Relaxed structures from a DFT study of these cases:
- an O vacancy with added S near the interface of amorphous Al2O3 on amorphous In3GaZn2O8
- an O vacancy near the interface of amorphous Al2O3 on amorphous In3GaZn2O8

They can include metastable forms and reference structures, such as a clean host or a free molecule. Learned potentials proposed many of the starting structures, and made any amorphous part.

A periodic cell (Al52Ga10In30O157SZn20, charge +2), relaxed in r2SCAN:
270
Lattice="11 0 0 0 11 0 0 0 26.1985" pbc="T T T"
O 0.331 10.072 0.223
O 7.54 9.479 0.263
In 8.238 3.519 0.41
In 2.553 3.751 0.642
O 5.541 7.157 0.615
Zn 6.927 0.241 0.813
Zn 3.6 0.342 0.779
O 9.226 5.184 1.018
Ga 5.731 5.273 1.048
In 3.471 7.453 1.108
In 9.399 9.12 1.085
O 5.985 3.205 1.162
O 1.324 7.739 1.178
O 3.854 5.218 1.422
In 0.086 6.044 1.422
Zn 0.049 2.448 1.627
O 9.185 2.241 1.723
O 3.279 9.674 1.738
O 3.302 2.046 1.918
Zn 1.345 9.72 1.958
O 1.046 3.989 2.289
O 5.844 0.118 2.443
O 9.441 7.504 2.421
O 0.865 0.806 2.553
O 8.854 10.529 2.582
Zn 8.452 5.744 2.71
In 5.336 2.134 2.796
O 6.521 5.635 2.768
O 3.959 7.259 3.174
Zn 4.12 5.186 3.411
Ga 10.334 0.121 3.486
Ga 2.336 1.55 3.461
Zn 8.876 2.745 3.537
O 0.565 6.526 3.639
O 0.241 9.457 3.635
In 4.298 9.465 3.555
O 7.17 1.978 3.944
O 9.44 4.522 4.02
Ga 10.194 7.757 4.123
In 7.266 10.702 4.13
O 4.7 3.529 4.226
O 6.154 8.928 4.227
O 3.515 0.359 4.274
In 0.64 4.449 4.325
Zn 2.317 7.132 4.268
O 10.064 1.514 4.616
In 6.395 6.89 4.566
O 2.651 5.306 4.834
O 1.773 2.581 4.891
O 8.533 7.132 5.023
O 2.969 8.71 5.218
Zn 1.204 9.498 5.344
In 6.326 2.868 5.631
O 8.817 10.167 5.584
O 6.838 4.986 5.696
O 10.846 8.128 5.916
Zn 4.284 0.478 6.028
O 6.314 0.493 5.96
In 8.948 5.03 6.046
In 3.167 3.871 6.139
O 0.092 4.821 6.341
O 5.214 6.973 6.331
In 9.16 1.047 6.455
Zn 1.194 1.561 6.487
O 4.507 2.353 6.601
O 8.172 2.958 6.751
In 8.853 8.418 6.822
O 1.336 10.637 6.847
Zn 0.39 6.573 7.04
In 3.874 8.264 7.116
Zn 5.865 5.469 7.325
O 10.674 1.742 7.617
O 4.29 10.306 7.641
O 2.113 2.867 7.723
O 9.362 6.464 7.658
O 1.792 7.76 7.869
O 7.174 8.771 8.029
In 6.415 10.765 7.958
O 4.191 4.711 8.093
Ga 0.95 9.476 8.182
O 8.327 0.563 8.357
In 3.999 2.525 8.653
In 7.79 2.77 8.838
O 10.184 9.237 8.799
O 5.945 1.695 8.881
O 6.865 4.791 8.933
In 0.404 3.006 9.032
Zn 8.654 5.615 9.233
O 4.313 8.046 9.302
O 9.516 3.874 9.676
Zn 2.36 7.499 9.791
O 1.787 9.668 9.845
In 6.563 8.211 9.929
In 3.911 10.137 9.861
O 3.157 1.106 10.021
In 9.303 0.071 10.085
In 4.897 5.135 10.055
O 6.016 10.251 10.232
Ga 10.158 8.098 10.309
O 8.525 7.221 10.409
O 10.801 1.431 10.488
O 1.819 3.661 10.474
O 0.546 6.941 10.51
O 4.616 3.177 10.64
Zn 1.38 0.376 10.704
O 7.99 1.681 10.84
Zn 6.012 1.537 10.866
O 3.191 6.208 11.132
O 6.031 6.511 11.103
Ga 3.021 2.539 11.457
O 9.888 9.538 11.527
In 1.309 5.332 11.619
In 9.374 2.924 11.742
O 3.712 9.499 12.031
Zn 7.875 6.384 12.106
In 4.508 7.48 12.251
O 2.033 1.217 12.355
O 10.858 4.133 12.469
O 5.339 1.204 12.644
O 8.013 4.51 12.561
O 6.26 8.563 12.641
Zn 5.541 10.336 12.758
O 3.336 3.719 13
S 4.97 4.164 13.258
Ga 9.923 8.941 13.297
O 9.978 1.535 13.394
O 8.7 7.538 13.496
In 2.429 9.462 13.631
Ga 0.813 1.402 13.685
O 0.641 8.293 13.655
O 1.239 5.603 14.027
O 3.449 7.396 14.026
Ga 5.819 2.149 14.13
Al 0.106 4.244 14.191
Al 7.996 4.294 14.283
Zn 3.253 5.399 14.264
In 7.128 8.514 14.549
O 7.574 2.602 14.56
O 6.368 10.456 14.648
O 1.246 10.882 14.603
O 1.03 2.883 14.741
O 9.39 9.906 14.822
Al 0.805 7.073 14.937
O 9.594 4.704 14.979
In 9.07 1.113 15.247
O 7.259 5.613 15.284
O 3.063 9.367 15.661
O 5.203 1.615 15.836
O 10.286 7.269 15.814
O 5.638 7.661 15.914
Al 8.907 6.159 16.018
Al 3.66 7.661 15.966
O 4.017 5.797 16.054
O 1.927 6.893 16.244
Al 6.098 0.091 16.251
Al 9.806 8.946 16.298
Al 1.829 10.506 16.299
O 2.944 3.546 16.426
Al 5.764 5.817 16.378
O 10.367 2.128 16.636
Al 1.254 2.674 16.552
O 8.146 8.215 16.579
O 7.791 0.392 16.78
Al 2.35 5.194 16.824
O 2.034 1.134 16.878
Al 4.491 2.871 16.946
O 0.609 4.358 17.035
O 0.291 9.712 16.954
O 5.754 4.136 17.142
O 5.496 9.836 17.343
Al 9.803 3.622 17.438
O 8.853 5.167 17.482
Al 6.54 8.245 17.471
O 8.054 2.876 17.844
O 6.586 6.386 17.945
O 3.849 7.789 17.894
Al 7.254 4.433 18.103
O 2.599 10.249 18.187
Al 7.901 1.223 18.361
O 4.218 1.992 18.431
Al 4.118 9.44 18.384
O 2.51 5.344 18.55
Al 2.526 1.136 18.723
Al 0.827 9.633 18.7
O 1.412 2.603 18.791
Al 2.71 7.008 19.016
O 6.458 0.592 19.165
O 10.189 3.515 19.22
Al 1.082 4.396 19.18
O 1.314 8.021 19.196
O 6.814 8.556 19.213
O 10.136 9.113 19.281
O 9.331 0.884 19.354
O 10.992 5.778 19.465
O 0.806 0.235 19.554
Al 10.877 1.866 19.556
Al 7.182 6.816 19.693
O 7.482 4.764 19.854
Al 10.635 7.462 19.942
Al 5.067 1.554 19.974
Al 9.398 5.066 20.006
O 8.887 6.839 20.056
O 4.527 9.386 20.155
Al 6.368 10 20.311
Al 9.46 10.367 20.281
O 3.342 0.899 20.401
O 3.413 6.819 20.606
O 1.801 4.338 20.945
O 5.902 6.409 20.867
O 5.9 2.855 20.96
O 7.955 10.232 21.084
O 0.425 1.925 21.283
Al 6.101 4.656 21.332
O 5.555 0.387 21.395
Al 4.814 7.781 21.351
Al 0.941 0.213 21.488
O 2.058 9.845 21.547
Al 3.776 10.504 21.506
O 0.129 7.447 21.65
O 9.814 4.655 21.668
Al 2.919 5.521 21.687
O 10.398 10.425 21.747
O 6.166 8.802 21.967
Al 1.341 3.109 22.129
O 4.339 4.583 22.213
Al 6.487 1.7 22.31
Al 1.68 8.182 22.414
Al 0.091 5.778 22.568
O 3.606 8.329 22.608
O 8.149 2.297 22.698
Al 7.541 9.591 22.679
O 7.156 4.866 22.83
O 1.869 6.334 22.843
O 2.74 2.423 23.017
Al 8.783 4.089 22.994
O 3.962 10.938 23.311
O 0.994 0.438 23.439
O 0.62 4.07 23.364
Al 10.427 10.015 23.449
Al 4.12 3.407 23.524
O 8.959 8.912 23.493
O 7.01 0.096 23.583
O 5.566 2.398 23.693
O 9.801 5.895 23.811
Al 2.627 0.873 23.901
O 0.722 8.828 23.88
O 4.976 6.459 24.042
Al 6.516 5.772 24.237
Al 4.109 7.921 24.232
Al 8.511 1.5 24.273
Al 9.214 7.388 24.445
Al 5.389 10.812 24.367
O 9.811 0.332 24.587
O 9.31 3.361 24.617
O 5.353 9.108 24.833
O 7.516 7.121 24.856
Al 0.032 3.873 24.989
O 3.984 3.395 25.306
Al 0.503 0.619 25.385
O 2.782 8.044 25.363
O 2.32 0.623 25.576
Al 5.664 2.598 25.599
O 6.554 4.606 25.572
Al 0.99 8.413 25.639
O 7.433 1.788 25.669
O 5.164 0.774 25.846
O 10.237 7.77 25.825
Al 6.516 8.219 25.841
O 0.44 2.349 25.873
O 0.995 4.97 25.987

A periodic cell (Al52Ga10In30O157SZn20, charge +3, net moment 1 μB), relaxed in r2SCAN:
270
Lattice="11 0 0 0 11 0 0 0 26.1985" pbc="T T T"
O 0.351 10.092 0.212
In 8.293 3.495 0.33
O 7.527 9.459 0.273
In 2.55 3.757 0.648
O 5.558 7.116 0.648
Zn 6.891 0.216 0.836
Zn 3.567 0.357 0.777
O 9.24 5.169 1.022
Ga 5.737 5.225 1.074
In 3.476 7.436 1.116
In 9.389 9.134 1.13
O 5.946 3.173 1.171
O 1.328 7.742 1.191
O 3.854 5.211 1.44
In 0.098 6.034 1.436
Zn 0.054 2.444 1.608
O 9.184 2.259 1.72
O 3.278 9.68 1.727
O 3.298 2.051 1.917
Zn 1.341 9.726 1.96
O 1.031 3.995 2.286
O 9.421 7.496 2.441
O 5.847 0.104 2.472
O 0.86 0.807 2.564
O 8.854 10.561 2.592
Zn 8.454 5.719 2.707
In 5.324 2.126 2.83
O 6.522 5.61 2.797
O 3.971 7.276 3.177
Zn 4.139 5.205 3.421
Ga 10.337 0.121 3.525
Ga 2.343 1.54 3.453
Zn 8.883 2.755 3.533
In 4.315 9.485 3.541
O 0.572 6.529 3.642
O 0.236 9.454 3.63
O 7.174 1.992 3.948
O 9.446 4.526 4.04
Ga 10.189 7.746 4.133
In 7.279 10.709 4.155
O 3.59 0.41 4.266
O 4.716 3.548 4.257
In 0.648 4.458 4.338
Zn 2.33 7.143 4.274
O 6.151 8.946 4.281
O 10.065 1.531 4.636
In 6.417 6.9 4.574
O 2.652 5.312 4.824
O 1.793 2.583 4.873
O 8.536 7.14 5.05
O 2.983 8.74 5.203
Zn 1.203 9.476 5.343
O 8.866 10.17 5.569
In 6.375 2.884 5.658
O 6.858 5.002 5.735
O 10.858 8.119 5.911
Zn 4.353 0.51 6.03
O 6.414 0.541 6.01
In 3.231 3.861 6.087
In 8.972 5.053 6.071
O 5.175 6.942 6.305
Zn 1.212 1.571 6.448
O 0.112 4.827 6.369
In 9.133 1.044 6.468
O 4.564 2.372 6.638
O 8.219 2.985 6.791
In 8.882 8.439 6.848
O 1.313 10.661 6.81
Zn 0.422 6.59 7.063
In 3.909 8.318 7.107
Zn 5.86 5.49 7.336
O 10.714 1.726 7.58
O 4.325 10.357 7.622
O 2.124 2.873 7.65
O 9.393 6.486 7.672
O 1.814 7.819 7.85
O 7.184 8.799 8.012
In 6.444 10.81 8.021
O 4.202 4.725 8.1
Ga 0.957 9.524 8.189
O 8.374 0.606 8.413
In 3.995 2.565 8.685
O 10.202 9.265 8.809
O 5.963 1.754 8.931
In 7.807 2.808 8.883
O 6.872 4.841 8.925
In 0.386 3.064 8.955
Zn 8.666 5.669 9.252
O 4.365 8.117 9.251
O 9.541 3.932 9.677
Zn 2.395 7.581 9.768
O 1.81 9.736 9.832
In 6.586 8.242 9.925
In 3.945 10.18 9.881
O 3.2 1.144 10.021
In 4.916 5.182 10.076
In 9.303 0.123 10.193
O 6.062 10.281 10.231
O 1.829 3.676 10.307
Ga 10.207 8.129 10.325
O 8.562 7.269 10.419
O 10.819 1.502 10.467
O 0.604 6.981 10.511
Zn 1.425 0.473 10.675
O 4.605 3.242 10.698
Zn 6.027 1.622 10.916
O 8.023 1.775 10.886
O 3.265 6.311 11.028
O 6.081 6.55 11.107
Ga 2.996 2.683 11.516
In 1.437 5.317 11.521
O 9.956 9.551 11.573
In 9.482 3.016 11.763
O 3.715 9.494 12.03
Zn 7.905 6.441 12.126
O 2.053 1.303 12.342
In 4.547 7.479 12.292
O 10.92 4.352 12.555
O 8.105 4.558 12.562
O 5.317 1.242 12.651
O 6.264 8.596 12.677
O 2.756 4.085 12.799
Zn 5.504 10.365 12.8
O 9.99 1.55 13.339
Ga 9.956 8.915 13.342
S 5.313 4.348 13.389
O 8.703 7.553 13.539
In 2.401 9.351 13.608
Ga 0.821 1.384 13.667
O 0.621 8.16 13.776
O 3.392 7.349 14.012
Ga 5.811 2.191 14.124
Zn 3.328 5.253 14.199
Al 0.154 4.255 14.285
Al 7.948 4.307 14.283
O 7.588 2.595 14.55
O 1.223 10.821 14.526
In 7.147 8.565 14.583
O 6.351 10.499 14.643
O 0.931 2.797 14.808
O 1.309 5.474 14.789
O 9.399 9.93 14.824
O 9.576 4.642 15.02
In 9.065 1.13 15.214
Al 0.789 7.114 15.209
O 7.302 5.63 15.362
O 3.092 9.395 15.627
O 5.178 1.664 15.819
O 5.619 7.671 15.899
O 3.963 5.813 16.009
O 10.205 7.285 15.982
Al 3.669 7.686 15.96
Al 8.954 6.033 16.056
Al 6.074 0.136 16.237
Al 1.809 10.49 16.231
O 2.872 3.54 16.418
Al 5.732 5.839 16.362
Al 9.726 9.006 16.352
O 1.945 7.111 16.509
Al 1.202 2.63 16.605
O 8.049 8.449 16.628
O 10.31 2.06 16.715
Al 2.231 5.219 16.669
O 7.761 0.441 16.765
O 2.028 1.096 16.848
Al 4.436 2.908 16.92
O 0.277 9.725 16.935
O 5.703 4.169 17.151
O 0.513 4.303 17.154
O 5.47 9.898 17.35
Al 9.741 3.56 17.496
Al 6.476 8.289 17.478
O 8.853 5.145 17.572
O 7.992 2.883 17.893
O 6.585 6.404 17.946
O 3.955 7.816 17.899
Al 7.203 4.456 18.112
O 2.578 10.234 18.206
Al 7.881 1.214 18.357
O 4.199 1.99 18.394
O 2.462 5.326 18.444
Al 4.115 9.471 18.393
Al 2.524 1.114 18.681
Al 0.816 9.626 18.668
O 1.367 2.532 18.758
Al 2.68 7.005 18.838
Al 1.058 4.358 19.078
O 6.448 0.594 19.199
O 1.281 8.005 19.186
O 6.774 8.568 19.237
O 10.101 9.089 19.239
O 10.144 3.473 19.281
O 9.296 0.855 19.372
O 0.767 0.185 19.585
Al 10.85 1.825 19.563
O 10.993 5.731 19.567
Al 7.164 6.833 19.681
Al 10.615 7.438 19.836
Al 5.048 1.576 19.927
O 7.443 4.779 19.875
Al 9.359 5.028 20.024
O 8.884 6.831 20.064
O 4.509 9.425 20.176
Al 6.36 10.013 20.325
Al 9.444 10.332 20.277
O 3.334 0.926 20.376
O 3.412 6.824 20.458
O 1.821 4.241 20.841
O 5.849 2.892 20.927
O 5.894 6.436 20.88
O 7.95 10.192 21.113
O 0.401 1.89 21.298
Al 6.066 4.69 21.313
Al 4.767 7.793 21.285
O 5.538 0.42 21.418
Al 0.923 0.184 21.485
Al 2.903 5.489 21.462
Al 3.795 10.577 21.489
O 0.103 7.469 21.632
O 2.101 9.858 21.578
O 9.705 4.63 21.729
O 10.414 10.326 21.738
O 6.101 8.809 21.985
Al 1.374 3.074 22.084
O 4.277 4.611 22.175
Al 6.386 1.77 22.265
Al 1.733 8.259 22.439
O 1.729 6.357 22.54
Al 0.005 5.667 22.573
O 3.58 8.172 22.627
O 8.082 2.158 22.717
Al 7.523 9.505 22.683
O 7.11 4.795 22.83
O 2.756 2.395 22.994
Al 8.663 3.886 22.958
O 0.682 4.077 23.319
O 3.944 10.89 23.32
O 0.976 0.411 23.448
Al 4.089 3.448 23.525
O 8.968 8.859 23.475
Al 10.427 9.98 23.457
O 5.538 2.421 23.685
O 7.004 10.962 23.672
Al 2.618 0.862 23.9
O 9.981 5.986 23.919
O 0.731 8.797 23.878
O 4.954 6.335 24.133
Al 8.315 1.2 24.248
Al 6.527 5.714 24.264
Al 4.117 7.817 24.254
Al 5.35 10.723 24.396
Al 9.227 7.392 24.501
O 9.774 0.27 24.577
O 9.297 3.479 24.576
Al 0.011 3.94 24.946
O 7.518 7.086 24.852
O 5.326 9.025 24.857
O 3.968 3.399 25.304
O 2.761 7.971 25.349
Al 0.474 0.643 25.372
O 2.298 0.684 25.577
Al 5.64 2.585 25.611
O 6.578 4.554 25.595
O 7.414 1.749 25.668
Al 0.984 8.412 25.663
O 5.142 0.744 25.835
O 0.364 2.376 25.835
O 10.22 7.824 25.877
Al 6.521 8.174 25.868
O 1.017 4.981 25.974

A periodic cell (Al52Ga10In30O157SZn20, charge +3, net moment 1 μB), relaxed in r2SCAN:
270
Lattice="11 0 0 0 11 0 0 0 26.1985" pbc="T T T"
O 0.346 10.082 0.208
In 8.288 3.497 0.339
O 7.527 9.465 0.264
In 2.547 3.748 0.649
O 5.547 7.121 0.639
Zn 6.911 0.226 0.84
Zn 3.576 0.344 0.773
O 9.233 5.174 1.013
Ga 5.733 5.228 1.068
In 3.466 7.43 1.11
In 9.384 9.12 1.124
O 5.947 3.175 1.167
O 1.319 7.732 1.18
O 3.85 5.206 1.433
In 0.093 6.022 1.434
Zn 0.044 2.435 1.612
O 9.176 2.238 1.708
O 3.274 9.669 1.724
O 3.295 2.039 1.912
Zn 1.337 9.717 1.957
O 1.028 3.987 2.28
O 9.42 7.488 2.438
O 5.843 0.099 2.462
O 0.856 0.795 2.556
O 8.846 10.541 2.591
Zn 8.451 5.712 2.704
In 5.322 2.119 2.821
O 6.518 5.609 2.789
O 3.959 7.265 3.171
Ga 2.339 1.525 3.449
Zn 4.133 5.197 3.417
Ga 10.331 0.11 3.514
Zn 8.876 2.741 3.523
In 4.307 9.469 3.541
O 0.566 6.517 3.639
O 0.233 9.444 3.627
O 7.167 1.979 3.944
O 9.441 4.513 4.034
Ga 10.185 7.737 4.133
O 4.71 3.538 4.248
In 7.273 10.697 4.154
O 3.577 0.391 4.267
In 0.641 4.444 4.333
Zn 2.322 7.13 4.275
O 6.147 8.932 4.269
O 10.054 1.515 4.626
In 6.415 6.888 4.572
O 2.646 5.298 4.822
O 1.781 2.568 4.865
O 8.533 7.128 5.048
O 2.981 8.723 5.205
Zn 1.201 9.467 5.337
O 8.853 10.155 5.578
In 6.369 2.87 5.65
O 6.853 4.989 5.728
O 10.855 8.107 5.912
Zn 4.342 0.493 6.032
O 6.396 0.518 6.004
In 3.219 3.835 6.074
In 8.967 5.037 6.066
O 5.176 6.931 6.304
Zn 1.213 1.548 6.45
O 0.106 4.81 6.364
In 9.137 1.033 6.466
O 4.562 2.359 6.63
O 8.209 2.97 6.785
O 1.322 10.638 6.812
In 8.876 8.424 6.853
Zn 0.416 6.572 7.059
In 3.901 8.297 7.108
Zn 5.861 5.476 7.332
O 10.707 1.716 7.578
O 2.132 2.856 7.65
O 4.321 10.339 7.633
O 9.388 6.47 7.67
O 1.811 7.79 7.854
O 7.18 8.778 8.032
In 6.44 10.786 8.014
O 4.205 4.71 8.107
Ga 0.953 9.494 8.177
O 8.362 0.588 8.406
In 4.002 2.563 8.678
O 10.199 9.239 8.804
O 5.957 1.735 8.925
In 7.804 2.793 8.874
In 0.391 3.051 8.943
O 6.868 4.829 8.928
O 4.361 8.084 9.246
Zn 8.663 5.653 9.25
O 9.539 3.915 9.671
Zn 2.388 7.558 9.778
O 1.809 9.718 9.818
In 6.562 8.215 9.942
In 3.939 10.156 9.88
O 3.201 1.141 10.024
In 4.91 5.179 10.07
In 9.301 0.104 10.175
O 1.829 3.651 10.314
Ga 10.2 8.101 10.32
O 6.055 10.263 10.251
O 8.549 7.247 10.425
O 10.816 1.487 10.466
O 0.599 6.954 10.518
Zn 1.405 0.435 10.661
O 4.627 3.235 10.726
Zn 6.035 1.595 10.902
O 8.023 1.758 10.881
O 3.259 6.285 11.041
O 6.058 6.526 11.142
Ga 2.993 2.607 11.478
In 1.458 5.293 11.546
O 9.936 9.535 11.557
In 9.481 3.008 11.744
O 3.726 9.476 12.002
Zn 7.895 6.42 12.131
O 2.05 1.23 12.338
In 4.511 7.415 12.366
O 10.913 4.346 12.55
O 5.313 1.207 12.636
O 8.098 4.534 12.562
O 6.244 8.556 12.697
Zn 5.507 10.326 12.74
O 2.757 3.983 12.781
O 9.99 1.554 13.342
Ga 9.957 8.898 13.321
S 5.294 4.277 13.396
O 8.703 7.536 13.541
In 2.43 9.41 13.613
Ga 0.815 1.376 13.654
O 0.634 8.186 13.723
O 3.341 7.475 14.04
Ga 5.857 2.098 14.119
Al 0.126 4.253 14.279
Al 7.946 4.288 14.284
Zn 3.283 4.629 14.47
O 7.602 2.572 14.559
In 7.156 8.579 14.573
O 6.382 10.535 14.624
O 1.214 10.834 14.552
O 0.946 2.804 14.788
O 1.321 5.445 14.763
O 9.398 9.913 14.814
O 9.563 4.64 15.026
Al 0.844 7.113 15.122
In 9.078 1.105 15.211
O 7.282 5.619 15.34
O 3.117 9.446 15.665
O 5.189 1.653 15.83
O 10.256 7.276 15.921
Al 3.664 7.697 15.898
O 5.631 7.682 15.891
O 3.967 5.817 15.955
Al 8.94 6.083 16.027
Al 6.092 0.126 16.239
Al 1.821 10.51 16.247
O 2.911 3.581 16.31
Al 9.766 8.979 16.326
Al 5.724 5.856 16.351
O 1.942 7.123 16.478
Al 1.178 2.629 16.589
O 8.09 8.367 16.61
O 10.319 2.08 16.698
Al 2.189 5.274 16.676
O 7.781 0.427 16.77
O 2.051 1.128 16.845
Al 4.46 2.909 16.919
O 0.281 9.741 16.94
O 5.705 4.18 17.137
O 0.54 4.313 17.133
O 5.496 9.887 17.345
Al 9.738 3.587 17.468
O 8.857 5.174 17.543
Al 6.497 8.277 17.469
O 7.996 2.901 17.866
O 6.581 6.403 17.941
O 3.954 7.81 17.881
Al 7.21 4.479 18.093
O 2.584 10.255 18.209
Al 7.886 1.233 18.348
O 4.187 2.032 18.401
O 2.472 5.331 18.434
Al 4.117 9.466 18.362
Al 2.525 1.128 18.688
O 1.373 2.551 18.746
Al 0.824 9.636 18.672
Al 2.697 7.012 18.844
Al 1.065 4.367 19.082
O 6.443 0.616 19.175
O 1.294 8.012 19.178
O 6.793 8.571 19.225
O 10.114 9.099 19.245
O 10.149 3.49 19.253
O 9.299 0.872 19.363
O 0.001 5.742 19.549
O 0.771 0.205 19.576
Al 10.851 1.841 19.554
Al 7.173 6.837 19.68
Al 10.624 7.447 19.832
Al 5.052 1.594 19.926
O 7.453 4.789 19.86
Al 9.366 5.037 20.014
O 8.895 6.838 20.061
O 4.514 9.43 20.153
Al 6.36 10.022 20.304
Al 9.447 10.347 20.269
O 3.338 0.941 20.373
O 3.419 6.824 20.461
O 1.824 4.254 20.841
O 5.86 2.901 20.927
O 5.9 6.442 20.876
O 7.948 10.209 21.095
O 0.402 1.907 21.287
Al 6.074 4.696 21.314
Al 4.773 7.802 21.281
O 5.544 0.429 21.399
Al 0.924 0.199 21.485
Al 2.908 5.497 21.474
Al 3.8 10.584 21.475
O 0.113 7.474 21.627
O 2.102 9.868 21.563
O 9.722 4.623 21.709
O 10.412 10.343 21.732
O 6.103 8.824 21.971
Al 1.373 3.084 22.085
O 4.282 4.614 22.174
Al 6.4 1.77 22.266
Al 1.734 8.273 22.434
O 1.727 6.364 22.546
Al 0.001 5.673 22.572
O 3.58 8.185 22.618
O 8.092 2.183 22.709
Al 7.52 9.529 22.669
O 7.118 4.811 22.827
O 2.755 2.405 22.992
Al 8.679 3.917 22.963
O 0.678 4.086 23.322
O 3.953 10.901 23.304
O 0.982 0.423 23.433
Al 10.42 9.987 23.449
Al 4.093 3.45 23.523
O 8.96 8.873 23.462
O 5.541 2.425 23.679
O 7.006 10.992 23.651
Al 2.624 0.865 23.892
O 9.917 5.984 23.873
O 0.728 8.808 23.868
O 4.95 6.345 24.119
Al 8.337 1.237 24.244
Al 4.115 7.828 24.249
Al 6.523 5.724 24.261
Al 5.356 10.738 24.387
Al 9.208 7.401 24.485
O 9.782 0.279 24.57
O 9.308 3.455 24.577
O 7.505 7.1 24.849
O 5.325 9.038 24.846
Al 0.025 3.905 24.952
O 3.966 3.397 25.301
O 2.755 7.973 25.34
Al 0.484 0.628 25.372
O 2.307 0.653 25.565
Al 5.642 2.586 25.608
O 6.575 4.56 25.589
O 7.415 1.756 25.663
Al 0.978 8.41 25.655
O 5.144 0.749 25.829
O 0.39 2.359 25.839
O 10.215 7.82 25.854
Al 6.512 8.185 25.866
O 1.011 4.971 25.967
